Relaxed structures from a DFT study of these cases:
- the reaction C6H17N2Si* + H2O → SiMe2(NMe2)2 + OH* at a full inhibitor layer of bis(dimethylamino)dimethylsilane (bound by SiMe2(NMe2)2 → SiC6H17N2* + ½ H2; 1.9 per nm²) on bare Ru(0001)
- H2O adsorbed on a full inhibitor layer of bis(dimethylamino)dimethylsilane (bound by SiMe2(NMe2)2 → SiC6H17N2* + ½ H2; 1.9 per nm²) on bare Ru(0001)

They can include metastable forms and reference structures, such as a clean host or a free molecule. Learned potentials proposed many of the starting structures, and made any amorphous part.

A slab (C18H51N6Ru100Si3), relaxed in r2SCAN+rVV10 with the first 50 atoms held:
178
Lattice="13.485 0 0 -6.7425 11.6784 0 0 0 27.5" pbc="T T F"
Ru 0 1.557 6
Ru 2.697 1.557 6
Ru 5.394 1.557 6
Ru 8.091 1.557 6
Ru 10.788 1.557 6
Ru -1.349 3.893 6
Ru 1.348 3.893 6
Ru 4.045 3.893 6
Ru 6.742 3.893 6
Ru 9.439 3.893 6
Ru -2.697 6.229 6
Ru 0 6.229 6
Ru 2.697 6.229 6
Ru 5.394 6.229 6
Ru 8.091 6.229 6
Ru -4.046 8.564 6
Ru -1.349 8.564 6
Ru 1.348 8.564 6
Ru 4.045 8.564 6
Ru 6.742 8.564 6
Ru -5.394 10.9 6
Ru -2.697 10.9 6
Ru 0 10.9 6
Ru 2.697 10.9 6
Ru 5.394 10.9 6
Ru 1.348 0.779 8.126
Ru 4.045 0.779 8.126
Ru 6.742 0.779 8.126
Ru 9.439 0.779 8.126
Ru 12.136 0.779 8.126
Ru 0 3.114 8.126
Ru 2.697 3.114 8.126
Ru 5.394 3.114 8.126
Ru 8.091 3.114 8.126
Ru 10.788 3.114 8.126
Ru -1.349 5.45 8.126
Ru 1.348 5.45 8.126
Ru 4.045 5.45 8.126
Ru 6.742 5.45 8.126
Ru 9.439 5.45 8.126
Ru -2.697 7.786 8.126
Ru 0 7.786 8.126
Ru 2.697 7.786 8.126
Ru 5.394 7.786 8.126
Ru 8.091 7.786 8.126
Ru -4.046 10.121 8.126
Ru -1.349 10.121 8.126
Ru 1.348 10.121 8.126
Ru 4.045 10.121 8.126
Ru 6.742 10.121 8.126
Ru 2.694 1.556 10.248
Ru 8.088 1.553 10.239
Ru -1.35 8.583 10.214
Ru 6.744 8.568 10.25
Ru -5.398 10.906 10.239
Ru -0.014 10.895 10.25
Ru 2.698 10.901 10.243
Ru 5.393 10.903 10.245
Ru -0.01 1.56 10.268
Ru 5.394 1.562 10.25
Ru 10.8 1.559 10.255
Ru -1.346 3.88 10.253
Ru 1.346 3.889 10.254
Ru 4.057 3.892 10.264
Ru 6.727 3.904 10.274
Ru 9.443 3.891 10.259
Ru -2.703 6.227 10.254
Ru 0.001 6.231 10.253
Ru 2.705 6.222 10.25
Ru 5.399 6.218 10.254
Ru 8.087 6.224 10.252
Ru -4.046 8.563 10.252
Ru 1.347 8.561 10.258
Ru 4.042 8.566 10.258
Ru -2.681 10.902 10.253
Ru 6.743 0.723 12.281
Ru 1.392 0.766 12.279
Ru 4.043 0.756 12.295
Ru 9.401 0.761 12.267
Ru 2.693 3.084 12.274
Ru 8.099 3.108 12.268
Ru -1.357 5.442 12.275
Ru 1.35 5.476 12.272
Ru 9.443 5.47 12.285
Ru -2.71 7.787 12.324
Ru -0.001 7.789 12.322
Ru 2.683 7.8 12.296
Ru 5.382 7.824 12.277
Ru 8.118 7.82 12.276
Ru -4.087 10.147 12.289
Ru 1.382 10.134 12.298
Ru 4.021 10.087 12.285
Ru 6.762 10.101 12.283
Ru 12.133 0.733 12.374
Ru 0.022 3.126 12.384
Ru 5.399 3.089 12.38
Ru 10.748 3.123 12.361
Ru 4.013 5.456 12.357
Ru 6.773 5.501 12.389
Ru -1.346 10.117 12.417
C -1.396 8.659 13.993
H -0.512 7.888 14.128
H -2.34 7.965 14.14
H 7.731 3.106 14.44
C 10.539 3.124 14.515
C 3.827 5.475 14.51
H 5.442 7.528 14.482
N 12.075 0.589 14.649
N 5.629 3.068 14.647
H 7.024 1.496 14.679
N -0.028 3.235 14.666
H -1.104 5.079 14.658
H 0.66 5.235 14.747
N 6.731 5.819 14.686
H 7.179 7.884 14.689
H 4.026 10.601 14.712
H 0.65 0.068 14.79
H 9.948 0.488 14.757
H -3.67 10.182 14.774
H 4.777 1.152 14.889
H 9.645 2.598 14.859
H 2.03 3.39 14.862
H 10.472 4.149 14.896
H 2.962 4.908 14.857
H 8.763 6.289 14.932
H 3.671 6.495 14.881
H 6.269 10.401 14.857
H 1.445 1.747 15.004
C 6.957 2.546 14.982
C 6.364 7.219 14.999
H 3.649 2.495 15.118
C -0.195 4.641 15.092
H 1.327 11.01 15.075
C 4.083 11.623 15.114
Si 12.013 2.306 15.184
Si 5.36 4.769 15.187
C 6.428 11.436 15.188
C 4.663 2.16 15.306
C 1.228 2.777 15.273
H 8.389 4.601 15.265
H 1.949 8.548 15.257
C 8.023 5.613 15.377
Si -1.242 9.13 15.822
C -3.611 10.53 15.812
H -3.957 11.573 15.82
H 7.174 2.617 16.06
H 6.198 7.357 16.079
C 0.867 10.884 16.07
H 0.049 11.599 16.149
H -0.251 4.716 16.187
C 1.426 8.552 16.23
H 4.056 11.562 16.212
N 0.367 9.543 16.272
N -2.254 10.445 16.307
H 6.444 11.454 16.287
H 4.848 2.114 16.387
H 1.218 2.893 16.367
H 7.93 5.843 16.447
H 1.029 7.549 16.398
H -4.322 9.937 16.415
H -1.165 6.699 16.502
H -2.786 7.368 16.596
C -1.73 7.589 16.781
H 1.621 11.127 16.833
H 2.168 8.756 17.013
C 12.069 2.264 17.07
C 5.401 4.711 17.072
H -0.549 1.753 17.495
H 11.174 1.771 17.457
H -1.429 3.281 17.469
H 4.49 4.242 17.45
H 6.252 4.17 17.495
H 5.423 5.725 17.481
C -2.166 10.887 17.688
H 4.269 0.259 17.77
H -1.603 7.745 17.855
H -1.143 10.799 18.055
H -2.82 10.304 18.356

A slab (C18H53N6ORu100Si3), relaxed in r2SCAN+rVV10 with the first 50 atoms held:
181
Lattice="13.485 0 0 -6.7425 11.6784 0 0 0 27.5" pbc="T T F"
Ru 0 1.557 6
Ru 2.697 1.557 6
Ru 5.394 1.557 6
Ru 8.091 1.557 6
Ru 10.788 1.557 6
Ru -1.349 3.893 6
Ru 1.348 3.893 6
Ru 4.045 3.893 6
Ru 6.742 3.893 6
Ru 9.439 3.893 6
Ru -2.697 6.229 6
Ru 0 6.229 6
Ru 2.697 6.229 6
Ru 5.394 6.229 6
Ru 8.091 6.229 6
Ru -4.046 8.564 6
Ru -1.349 8.564 6
Ru 1.348 8.564 6
Ru 4.045 8.564 6
Ru 6.742 8.564 6
Ru -5.394 10.9 6
Ru -2.697 10.9 6
Ru 0 10.9 6
Ru 2.697 10.9 6
Ru 5.394 10.9 6
Ru 1.348 0.779 8.126
Ru 4.045 0.779 8.126
Ru 6.742 0.779 8.126
Ru 9.439 0.779 8.126
Ru 12.136 0.779 8.126
Ru 0 3.114 8.126
Ru 2.697 3.114 8.126
Ru 5.394 3.114 8.126
Ru 8.091 3.114 8.126
Ru 10.788 3.114 8.126
Ru -1.349 5.45 8.126
Ru 1.348 5.45 8.126
Ru 4.045 5.45 8.126
Ru 6.742 5.45 8.126
Ru 9.439 5.45 8.126
Ru -2.697 7.786 8.126
Ru 0 7.786 8.126
Ru 2.697 7.786 8.126
Ru 5.394 7.786 8.126
Ru 8.091 7.786 8.126
Ru -4.046 10.121 8.126
Ru -1.349 10.121 8.126
Ru 1.348 10.121 8.126
Ru 4.045 10.121 8.126
Ru 6.742 10.121 8.126
Ru 2.69 1.557 10.249
Ru 5.392 1.56 10.242
Ru 8.088 1.557 10.234
Ru 5.399 6.219 10.25
Ru -1.348 8.582 10.217
Ru -5.4 10.905 10.237
Ru -2.69 10.903 10.249
Ru -0.014 10.895 10.244
Ru 2.696 10.896 10.235
Ru 5.392 10.903 10.244
Ru -0.01 1.562 10.271
Ru 10.804 1.562 10.254
Ru -1.342 3.883 10.256
Ru 1.344 3.891 10.262
Ru 4.059 3.892 10.259
Ru 6.73 3.899 10.27
Ru 9.445 3.892 10.255
Ru -2.701 6.228 10.256
Ru 0.003 6.235 10.261
Ru 2.704 6.222 10.261
Ru 8.086 6.224 10.252
Ru -4.047 8.561 10.253
Ru 1.34 8.56 10.266
Ru 4.047 8.565 10.26
Ru 6.744 8.565 10.251
Ru 6.75 0.73 12.275
Ru 1.39 0.77 12.282
Ru 4.039 0.75 12.288
Ru 9.403 0.756 12.261
Ru 2.687 3.085 12.273
Ru 8.103 3.109 12.263
Ru -1.359 5.445 12.285
Ru 4.024 5.437 12.342
Ru 1.34 5.467 12.279
Ru 9.443 5.471 12.285
Ru -2.701 7.789 12.329
Ru -0.012 7.79 12.348
Ru 2.692 7.794 12.322
Ru 5.399 7.821 12.275
Ru 8.114 7.813 12.278
Ru -4.09 10.142 12.288
Ru 4.029 10.106 12.276
Ru 6.759 10.093 12.282
Ru 1.372 10.155 12.282
Ru 12.131 0.728 12.376
Ru 0.024 3.126 12.409
Ru 5.404 3.073 12.371
Ru 10.745 3.117 12.353
Ru 6.766 5.483 12.385
Ru -1.358 10.131 12.394
C -1.415 8.742 14.019
H -2.275 7.949 14.153
H -0.476 8.104 14.25
C 10.463 3.025 14.488
C 3.828 5.365 14.483
H 2.401 9.039 14.462
H 7.661 2.768 14.556
N 5.557 2.968 14.629
H -1.247 5.031 14.642
H 5.46 7.452 14.559
H 0.711 0.17 14.746
N 12.101 0.546 14.656
N -0.11 3.226 14.733
N 6.715 5.716 14.67
H 1.643 7.732 14.7
H 7.207 7.768 14.713
H 4.191 10.474 14.73
H 9.987 0.289 14.819
H 4.566 1.127 14.792
H 6.762 1.258 14.751
H 9.584 2.447 14.792
H 2.955 4.782 14.781
O 2.535 8.118 14.763
H 6.43 10.426 14.833
H 3.505 2.541 14.878
H 10.343 4.031 14.903
H 0.499 5.241 14.856
H 8.775 6.067 14.863
H 3.665 6.37 14.873
H 0.851 10.432 14.861
C 6.8 2.313 15.049
C 6.39 7.113 15.039
H 1.475 1.858 15.055
C -0.359 4.624 15.145
H -4.212 9.606 15.051
C 4.171 11.491 15.149
C 4.465 2.145 15.189
Si 11.942 2.253 15.191
H 8.302 4.399 15.179
Si 5.345 4.669 15.175
C 6.522 11.471 15.164
H 1.875 3.554 15.282
C 8.007 5.43 15.321
H -3.578 11.215 15.317
C 1.108 2.803 15.446
Si -1.826 9.505 15.705
C -3.56 10.197 15.708
C 0.724 10.666 15.926
H 6.94 2.362 16.14
H 6.27 7.22 16.128
H 1.156 11.663 16.084
H -0.5 4.704 16.231
H -2.666 6.397 16.159
H 4.181 11.411 16.245
H 4.523 2.094 16.286
N -0.68 10.674 16.263
H 6.565 11.485 16.263
H 7.961 5.649 16.397
H 0.939 2.727 16.529
H -3.835 7.667 16.544
H 1.323 9.96 16.525
H -0.138 6.964 16.638
H -3.989 10.189 16.715
C -2.888 7.222 16.858
N -1.847 8.228 16.902
C 11.888 2.197 17.079
C 5.395 4.614 17.06
C -0.582 7.682 17.349
H 10.915 1.81 17.392
H 4.494 4.13 17.443
H -1.518 3.203 17.498
H 6.258 4.091 17.48
H 5.398 5.629 17.467
H 0.144 8.48 17.508
H 6.218 0.576 17.638
H -0.831 1.581 17.555
C -0.924 11.233 17.582
H -1.995 11.278 17.789
H -3.037 6.778 17.851
H -0.711 7.154 18.302
H -0.453 10.648 18.387

A slab (C18H53N6ORu100Si3), relaxed in r2SCAN+rVV10 with the first 50 atoms held:
181
Lattice="13.485 0 0 -6.7425 11.6784 0 0 0 27.5" pbc="T T F"
Ru 0 1.557 6
Ru 2.697 1.557 6
Ru 5.394 1.557 6
Ru 8.091 1.557 6
Ru 10.788 1.557 6
Ru -1.349 3.893 6
Ru 1.348 3.893 6
Ru 4.045 3.893 6
Ru 6.742 3.893 6
Ru 9.439 3.893 6
Ru -2.697 6.229 6
Ru 0 6.229 6
Ru 2.697 6.229 6
Ru 5.394 6.229 6
Ru 8.091 6.229 6
Ru -4.046 8.564 6
Ru -1.349 8.564 6
Ru 1.348 8.564 6
Ru 4.045 8.564 6
Ru 6.742 8.564 6
Ru -5.394 10.9 6
Ru -2.697 10.9 6
Ru 0 10.9 6
Ru 2.697 10.9 6
Ru 5.394 10.9 6
Ru 1.348 0.779 8.126
Ru 4.045 0.779 8.126
Ru 6.742 0.779 8.126
Ru 9.439 0.779 8.126
Ru 12.136 0.779 8.126
Ru 0 3.114 8.126
Ru 2.697 3.114 8.126
Ru 5.394 3.114 8.126
Ru 8.091 3.114 8.126
Ru 10.788 3.114 8.126
Ru -1.349 5.45 8.126
Ru 1.348 5.45 8.126
Ru 4.045 5.45 8.126
Ru 6.742 5.45 8.126
Ru 9.439 5.45 8.126
Ru -2.697 7.786 8.126
Ru 0 7.786 8.126
Ru 2.697 7.786 8.126
Ru 5.394 7.786 8.126
Ru 8.091 7.786 8.126
Ru -4.046 10.121 8.126
Ru -1.349 10.121 8.126
Ru 1.348 10.121 8.126
Ru 4.045 10.121 8.126
Ru 6.742 10.121 8.126
Ru 2.691 1.555 10.249
Ru 5.394 1.559 10.248
Ru 8.085 1.555 10.239
Ru 9.445 3.893 10.249
Ru 2.704 6.22 10.249
Ru 8.087 6.224 10.249
Ru -1.35 8.584 10.217
Ru -5.399 10.906 10.237
Ru 2.697 10.9 10.245
Ru 5.394 10.902 10.244
Ru -0.009 1.563 10.272
Ru 10.802 1.559 10.251
Ru -1.341 3.882 10.252
Ru 1.344 3.887 10.264
Ru 4.058 3.89 10.258
Ru 6.73 3.898 10.274
Ru -2.701 6.23 10.261
Ru 0.004 6.232 10.26
Ru 5.398 6.218 10.251
Ru -4.046 8.562 10.255
Ru 1.346 8.559 10.259
Ru 4.044 8.565 10.252
Ru 6.744 8.567 10.25
Ru -2.684 10.902 10.251
Ru -0.013 10.898 10.251
Ru 4.044 0.74 12.287
Ru 6.747 0.739 12.289
Ru 1.39 0.774 12.283
Ru 9.401 0.758 12.265
Ru 2.678 3.094 12.277
Ru 8.098 3.105 12.267
Ru 10.732 3.105 12.333
Ru -1.354 5.437 12.29
Ru 1.356 5.475 12.279
Ru 4.021 5.465 12.347
Ru 9.44 5.469 12.281
Ru -2.705 7.796 12.325
Ru 0.004 7.795 12.326
Ru 2.683 7.798 12.291
Ru 5.385 7.823 12.272
Ru 8.113 7.814 12.28
Ru -4.086 10.145 12.287
Ru 1.384 10.13 12.298
Ru 4.027 10.082 12.288
Ru 6.762 10.091 12.28
Ru 12.132 0.729 12.366
Ru 0.008 3.131 12.412
Ru 5.406 3.081 12.376
Ru 6.77 5.485 12.379
Ru -1.348 10.119 12.41
C -1.386 8.701 14.034
H -2.308 7.985 14.149
H -0.498 7.97 14.191
C 10.352 2.928 14.447
H -1.56 5.022 14.412
C 3.884 5.575 14.488
N 12.129 0.565 14.629
H 3.297 2.904 14.572
N 5.403 3.029 14.642
H 5.727 7.558 14.632
H 0.751 0.402 14.678
H 9.498 2.292 14.708
N -0.261 3.34 14.717
N 6.788 5.696 14.654
H 7.495 7.685 14.722
H 4.331 10.414 14.704
H 10.045 0.171 14.836
H 4.135 1.352 14.796
H 0.147 5.416 14.843
H 8.883 5.81 14.793
H 3.856 6.612 14.835
H 1.716 7.134 14.82
H 6.629 10.552 14.795
H 0.798 10.652 14.82
H 6.303 1.152 14.9
H 7.446 2.491 14.854
H 10.167 3.91 14.887
H 2.963 5.131 14.868
H -3.971 10.124 14.88
C -0.682 4.729 15.019
C 4.132 2.414 15.073
H 8.214 4.196 15.062
C 6.626 7.107 15.069
C 4.262 11.425 15.136
C 6.617 11.603 15.119
C 6.468 2.188 15.219
Si 11.871 2.257 15.168
Si 5.347 4.756 15.172
H 1.385 2.141 15.3
H 1.681 3.882 15.259
C 8.054 5.249 15.253
C 0.956 3.114 15.518
O 1.548 7.108 15.777
Si -1.438 9.262 15.841
H 2.098 10.003 15.833
C -3.792 10.626 15.841
H -4.207 11.636 15.758
H 0.997 7.904 15.924
C 1.089 10.431 15.854
H -0.978 4.839 16.073
N -2.375 10.696 16.132
H 3.994 2.488 16.162
H 6.569 7.192 16.164
H 4.302 11.335 16.231
H 6.682 11.631 16.216
H 6.451 2.221 16.318
H 8.068 5.432 16.336
H -3.131 7.532 16.323
H 1.131 11.385 16.406
N 0.164 9.492 16.463
H 0.747 3.198 16.593
H -4.364 10.091 16.621
H -1.532 6.967 16.812
C -2.194 7.836 16.802
C 11.819 2.198 17.054
C 5.412 4.717 17.057
H 4.099 0.66 17.403
H 10.876 1.747 17.372
H 5.362 5.738 17.443
C -2.131 11.371 17.396
H -0.855 1.636 17.523
H -1.647 3.208 17.472
H 4.541 4.197 17.461
H 6.305 4.247 17.475
H -1.065 11.556 17.534
H -2.428 8.099 17.837
H 1.523 8.817 17.912
C 0.509 9.228 17.853
H -0.172 8.502 18.293
H -2.499 10.806 18.271
H 0.481 10.143 18.462

A slab (C18H51N6Ru100Si3), relaxed in r2SCAN+rVV10 with the first 50 atoms held:
178
Lattice="13.485 0 0 -6.7425 11.6784 0 0 0 27.5" pbc="T T F"
Ru 0 1.557 6
Ru 2.697 1.557 6
Ru 5.394 1.557 6
Ru 8.091 1.557 6
Ru 10.788 1.557 6
Ru -1.349 3.893 6
Ru 1.348 3.893 6
Ru 4.045 3.893 6
Ru 6.742 3.893 6
Ru 9.439 3.893 6
Ru -2.697 6.229 6
Ru 0 6.229 6
Ru 2.697 6.229 6
Ru 5.394 6.229 6
Ru 8.091 6.229 6
Ru -4.046 8.564 6
Ru -1.349 8.564 6
Ru 1.348 8.564 6
Ru 4.045 8.564 6
Ru 6.742 8.564 6
Ru -5.394 10.9 6
Ru -2.697 10.9 6
Ru 0 10.9 6
Ru 2.697 10.9 6
Ru 5.394 10.9 6
Ru 1.348 0.779 8.126
Ru 4.045 0.779 8.126
Ru 6.742 0.779 8.126
Ru 9.439 0.779 8.126
Ru 12.136 0.779 8.126
Ru 0 3.114 8.126
Ru 2.697 3.114 8.126
Ru 5.394 3.114 8.126
Ru 8.091 3.114 8.126
Ru 10.788 3.114 8.126
Ru -1.349 5.45 8.126
Ru 1.348 5.45 8.126
Ru 4.045 5.45 8.126
Ru 6.742 5.45 8.126
Ru 9.439 5.45 8.126
Ru -2.697 7.786 8.126
Ru 0 7.786 8.126
Ru 2.697 7.786 8.126
Ru 5.394 7.786 8.126
Ru 8.091 7.786 8.126
Ru -4.046 10.121 8.126
Ru -1.349 10.121 8.126
Ru 1.348 10.121 8.126
Ru 4.045 10.121 8.126
Ru 6.742 10.121 8.126
Ru 2.692 1.555 10.248
Ru 5.395 1.56 10.25
Ru 8.086 1.555 10.239
Ru 2.705 6.22 10.25
Ru 8.086 6.224 10.249
Ru -1.35 8.583 10.213
Ru -5.398 10.907 10.237
Ru 2.698 10.901 10.246
Ru 5.393 10.903 10.246
Ru -0.009 1.562 10.271
Ru 10.802 1.559 10.254
Ru -1.341 3.88 10.252
Ru 1.345 3.887 10.261
Ru 4.059 3.891 10.258
Ru 6.731 3.9 10.274
Ru 9.444 3.891 10.253
Ru -2.702 6.227 10.253
Ru 0.003 6.232 10.254
Ru 5.398 6.219 10.252
Ru -4.048 8.563 10.251
Ru 1.347 8.561 10.261
Ru 4.042 8.566 10.257
Ru 6.743 8.567 10.25
Ru -2.683 10.901 10.254
Ru -0.013 10.896 10.254
Ru 4.044 0.744 12.29
Ru 6.747 0.735 12.289
Ru 1.393 0.772 12.283
Ru 9.4 0.762 12.267
Ru 2.683 3.092 12.274
Ru 8.101 3.106 12.268
Ru 10.741 3.115 12.344
Ru -1.357 5.439 12.278
Ru 1.352 5.474 12.276
Ru 9.442 5.468 12.281
Ru -2.714 7.788 12.32
Ru -0.001 7.787 12.323
Ru 2.682 7.796 12.296
Ru 5.383 7.825 12.274
Ru 8.113 7.818 12.277
Ru -4.087 10.146 12.288
Ru 1.384 10.134 12.305
Ru 4.027 10.085 12.288
Ru 6.763 10.095 12.282
Ru 12.135 0.732 12.372
Ru 0.019 3.13 12.407
Ru 5.408 3.089 12.375
Ru 4.016 5.464 12.35
Ru 6.772 5.491 12.384
Ru -1.349 10.118 12.415
C -1.407 8.649 13.979
H -0.528 7.873 14.123
H -2.358 7.958 14.123
C 10.426 3.014 14.472
C 3.842 5.559 14.498
N 12.126 0.576 14.643
N 5.468 3.055 14.642
H -1.363 5.057 14.557
H 5.623 7.565 14.575
H 0.744 0.27 14.722
H 3.384 2.769 14.669
N -0.16 3.298 14.727
N 6.759 5.748 14.668
H 7.383 7.765 14.716
H 4.232 10.481 14.709
H 10.02 0.287 14.834
H 4.343 1.287 14.807
H 6.513 1.254 14.826
H 9.552 2.421 14.763
H 7.552 2.673 14.758
H 2.932 5.066 14.848
H 0.379 5.338 14.796
H 3.765 6.598 14.84
H 6.512 10.491 14.828
H 10.288 4.015 14.892
H 8.839 5.982 14.858
H 1.696 10.161 14.916
H -3.691 10.25 14.912
C 6.529 7.159 15.046
C 4.272 2.336 15.121
H 8.269 4.336 15.135
C -0.463 4.7 15.083
C 4.214 11.494 15.14
H 1.446 1.988 15.16
C 6.615 2.293 15.162
Si 11.922 2.278 15.18
Si 5.336 4.775 15.175
C 6.57 11.541 15.15
H 1.812 3.707 15.258
C 8.036 5.378 15.304
C 1.06 2.953 15.475
H 1.646 7.744 15.514
H 0.556 11.253 15.717
Si -1.279 9.126 15.807
H 2.895 0.025 15.897
C 1.174 10.369 15.871
C -3.497 10.664 15.91
H 6.431 7.267 16.137
H 4.191 2.365 16.218
H -0.632 4.81 16.165
N -2.08 10.607 16.226
H 4.243 11.403 16.235
H 6.62 11.567 16.249
H 6.647 2.305 16.261
N 0.367 9.25 16.301
H 8.01 5.576 16.385
H -1.774 6.727 16.403
C 1.17 8.051 16.461
H 0.882 2.952 16.559
H -3.16 7.775 16.635
H -4.117 10.117 16.642
H 1.939 10.599 16.627
H 0.562 7.221 16.825
C -2.074 7.714 16.758
C 11.871 2.223 17.067
C 5.389 4.729 17.061
H 1.968 8.228 17.193
H 10.908 1.814 17.384
H -0.831 1.626 17.54
H -1.554 3.231 17.483
H 4.49 4.248 17.455
H 6.254 4.214 17.484
H 5.389 5.749 17.456
C -1.813 11.167 17.541
H 4.614 0.539 17.57
H -1.857 7.776 17.827
H -0.749 11.12 17.77
H -2.358 10.643 18.344

A slab (C18H51N6Ru100Si3), relaxed in r2SCAN+rVV10 with the first 50 atoms held:
178
Lattice="13.485 0 0 -6.7425 11.6784 0 0 0 27.5" pbc="T T F"
Ru 0 1.557 6
Ru 2.697 1.557 6
Ru 5.394 1.557 6
Ru 8.091 1.557 6
Ru 10.788 1.557 6
Ru -1.349 3.893 6
Ru 1.348 3.893 6
Ru 4.045 3.893 6
Ru 6.742 3.893 6
Ru 9.439 3.893 6
Ru -2.697 6.229 6
Ru 0 6.229 6
Ru 2.697 6.229 6
Ru 5.394 6.229 6
Ru 8.091 6.229 6
Ru -4.046 8.564 6
Ru -1.349 8.564 6
Ru 1.348 8.564 6
Ru 4.045 8.564 6
Ru 6.742 8.564 6
Ru -5.394 10.9 6
Ru -2.697 10.9 6
Ru 0 10.9 6
Ru 2.697 10.9 6
Ru 5.394 10.9 6
Ru 1.348 0.779 8.126
Ru 4.045 0.779 8.126
Ru 6.742 0.779 8.126
Ru 9.439 0.779 8.126
Ru 12.136 0.779 8.126
Ru 0 3.114 8.126
Ru 2.697 3.114 8.126
Ru 5.394 3.114 8.126
Ru 8.091 3.114 8.126
Ru 10.788 3.114 8.126
Ru -1.349 5.45 8.126
Ru 1.348 5.45 8.126
Ru 4.045 5.45 8.126
Ru 6.742 5.45 8.126
Ru 9.439 5.45 8.126
Ru -2.697 7.786 8.126
Ru 0 7.786 8.126
Ru 2.697 7.786 8.126
Ru 5.394 7.786 8.126
Ru 8.091 7.786 8.126
Ru -4.046 10.121 8.126
Ru -1.349 10.121 8.126
Ru 1.348 10.121 8.126
Ru 4.045 10.121 8.126
Ru 6.742 10.121 8.126
Ru 2.69 1.555 10.248
Ru 5.394 1.561 10.248
Ru 8.085 1.556 10.239
Ru 2.704 6.22 10.248
Ru -1.351 8.581 10.216
Ru 6.745 8.568 10.25
Ru -5.399 10.906 10.238
Ru -0.012 10.898 10.248
Ru 2.697 10.901 10.244
Ru 5.394 10.902 10.245
Ru -0.01 1.561 10.273
Ru 10.801 1.559 10.251
Ru -1.343 3.881 10.252
Ru 1.344 3.886 10.263
Ru 4.058 3.89 10.258
Ru 6.73 3.9 10.277
Ru 9.444 3.893 10.251
Ru -2.701 6.232 10.262
Ru 0.003 6.23 10.254
Ru 5.399 6.218 10.251
Ru 8.086 6.224 10.252
Ru -4.043 8.561 10.26
Ru 1.348 8.56 10.256
Ru 4.042 8.565 10.256
Ru -2.685 10.902 10.252
Ru 4.044 0.745 12.286
Ru 6.746 0.741 12.286
Ru 1.391 0.774 12.284
Ru 9.397 0.761 12.264
Ru 2.678 3.09 12.275
Ru 8.098 3.107 12.27
Ru 10.733 3.112 12.339
Ru -1.359 5.439 12.284
Ru 1.352 5.473 12.275
Ru 4.013 5.466 12.345
Ru 9.44 5.472 12.284
Ru -2.703 7.795 12.341
Ru 0.006 7.786 12.322
Ru 2.681 7.797 12.292
Ru 5.386 7.825 12.273
Ru 8.117 7.815 12.28
Ru -4.084 10.146 12.29
Ru 1.383 10.134 12.294
Ru 4.026 10.083 12.287
Ru 6.762 10.095 12.282
Ru 12.127 0.729 12.372
Ru 0.011 3.125 12.408
Ru 5.402 3.087 12.379
Ru 6.767 5.489 12.385
Ru -1.341 10.118 12.395
C -1.312 8.683 14.01
H -0.443 7.905 14.154
H -2.246 8.043 14.242
C 10.37 2.99 14.459
H -1.46 5.036 14.476
C 3.815 5.581 14.488
N 12.079 0.563 14.643
H 3.319 2.824 14.626
H 5.626 7.573 14.58
H 0.697 0.302 14.738
H 9.499 2.384 14.734
N 5.412 3.062 14.653
N -0.223 3.302 14.719
N 6.739 5.742 14.667
H 7.389 7.751 14.71
H 4.21 10.451 14.709
H 9.971 0.24 14.816
H 4.238 1.323 14.82
H 7.481 2.622 14.806
H 2.901 5.093 14.836
H 0.269 5.355 14.796
H 3.74 6.623 14.824
H -3.669 9.94 14.766
H 6.499 10.498 14.819
H 6.399 1.237 14.905
H 10.218 3.985 14.886
H 8.821 5.943 14.867
C -0.573 4.702 15.043
C 6.529 7.156 15.046
C 4.187 2.38 15.11
H 8.221 4.304 15.132
H 0.762 11.131 15.084
C 4.171 11.466 15.133
H 1.386 2.03 15.248
C 6.53 2.281 15.21
Si 11.869 2.265 15.172
Si 5.302 4.788 15.173
C 6.531 11.545 15.154
H 1.737 3.757 15.264
C 8.007 5.35 15.308
H 1.472 9.549 15.297
C 0.987 3.007 15.505
H -4.014 11.48 15.554
Si -0.959 9.468 15.694
C 0.736 10.243 15.719
C -3.584 10.482 15.716
H -0.804 4.82 16.111
H 6.439 7.265 16.137
N -2.208 10.578 16.141
H 4.074 2.435 16.204
H 4.19 11.382 16.229
H 6.549 2.325 16.308
H 6.57 11.559 16.253
H 7.978 5.541 16.389
H -4.22 9.968 16.459
H 0.788 3.058 16.584
H -2.218 6.563 16.709
H 1.057 10.511 16.73
H 0.401 6.567 16.931
N -0.917 8.242 16.93
H -3.01 8.123 16.962
C 11.82 2.215 17.06
C 5.345 4.759 17.061
C -2.137 7.527 17.239
H 1.163 8.14 17.174
H 10.862 1.799 17.38
H 5.329 5.782 17.445
C 0.269 7.557 17.392
H 4.169 0.495 17.458
H -0.875 1.626 17.532
H -1.611 3.225 17.475
H 4.452 4.269 17.454
H 6.215 4.259 17.493
C -2.094 11.187 17.453
H -1.046 11.323 17.729
H -2.572 10.581 18.239
H -2.204 7.315 18.315
H 0.224 7.402 18.479
